Relaxed crystal structures

Ni4GeTe7 (P3m1), relaxed in r2SCAN:
{"group": "P3m1", "cell": {"a": 7.662, "c": 5.497}, "sites": [["Ni", "1a", 0, 0, 0], ["Ni", "3d", 0.4955, 0.5045, -0.0108], ["Ge", "1c", "2/3", "1/3", 0.167], ["Te", "3d", 0.1699, 0.8301, 0.232], ["Te", "1b", "1/3", "2/3", 0.7179], ["Te", "3d", 0.8307, 0.1693, 0.7692]]}

Ni4SiTe7 (P3m1), relaxed in r2SCAN:
{"group": "P3m1", "cell": {"a": 7.644, "c": 5.515}, "sites": [["Ni", "1a", 0, 0, 0], ["Ni", "3d", 0.4984, 0.5016, -0.0085], ["Si", "1c", "2/3", "1/3", 0.1258], ["Te", "3d", 0.1694, 0.8306, 0.2326], ["Te", "1b", "1/3", "2/3", 0.727], ["Te", "3d", 0.8321, 0.1679, 0.7642]]}

Ni4AsTe7 (P3m1), relaxed in r2SCAN:
{"group": "P3m1", "cell": {"a": 7.651, "c": 5.438}, "sites": [["Ni", "1a", 0, 0, 0], ["Ni", "3d", 0.5004, 0.4996, -0.004], ["As", "1c", "2/3", "1/3", 0.1788], ["Te", "3d", 0.1681, 0.8319, 0.2394], ["Te", "1b", "1/3", "2/3", 0.7422], ["Te", "3d", 0.8318, 0.1682, 0.7633]]}

Ni5GeTe2 (I4/mmm), relaxed in r2SCAN:
{"group": "I4/mmm", "cell": {"a": 3.597, "c": 20.451}, "sites": [["Ge", "2a", 0, 0, 0], ["Ni", "2b", 0, 0, 0.5], ["Ni", "8g", 0, 0.5, 0.0863], ["Te", "4e", 0, 0, 0.1718]]}

Ni5GaTe2 (I4/mmm), relaxed in r2SCAN:
{"group": "I4/mmm", "cell": {"a": 3.684, "c": 19.846}, "sites": [["Ni", "2a", 0, 0, 0], ["Ni", "8g", 0, 0.5, 0.0831], ["Ga", "2b", 0, 0, 0.5], ["Te", "4e", 0, 0, 0.1673]]}

Ni9SiTe2 (P4mm), relaxed in r2SCAN:
{"group": "P4mm", "cell": {"a": 3.571, "c": 13.392}, "sites": [["Te", "1a", 0, 0, 0], ["Ni", "2c", 0.5, 0, 0.1303], ["Ni", "1a", 0, 0, 0.2535], ["Si", "1b", 0.5, 0.5, 0.2524], ["Ni", "2c", 0.5, 0, 0.3752], ["Ni", "1a", 0, 0, 0.4994], ["Ni", "1b", 0.5, 0.5, 0.5029], ["Ni", "2c", 0.5, 0, 0.6271], ["Te", "1b", 0.5, 0.5, 0.7565]]}

TiNi5Te2 (I4/mmm), no spin, relaxed in r2SCAN:
{"group": "I4/mmm", "cell": {"a": 3.582, "c": 20.666}, "sites": [["Ti", "2a", 0, 0, 0], ["Ni", "8g", 0, 0.5, 0.0868], ["Ni", "2b", 0, 0, 0.5], ["Te", "4e", 0, 0, 0.1729]]}

Ni9SiTe2 (I4/mmm), relaxed in r2SCAN:
{"group": "I4/mmm", "cell": {"a": 3.737, "c": 20.658}, "sites": [["Ni", "2a", 0, 0, 0], ["Si", "2b", 0, 0, 0.5], ["Ni", "8g", 0, 0.5, 0.0716], ["Te", "4e", 0, 0, 0.1632], ["Ni", "4e", 0, 0, 0.3416], ["Ni", "4d", 0, 0.5, 0.25]]}

Ni9SiTe2 (P-4m2), relaxed in r2SCAN:
{"group": "P-4m2", "cell": {"a": 3.565, "c": 13.442}, "sites": [["Si", "1a", 0, 0, 0], ["Ni", "1b", 0.5, 0.5, 0], ["Ni", "2g", 0, 0.5, 0.1222], ["Ni", "2g", 0, 0.5, 0.8788], ["Ni", "2e", 0, 0, 0.2509], ["Ni", "2f", 0.5, 0.5, 0.2485], ["Te", "2g", 0, 0.5, 0.3786]]}
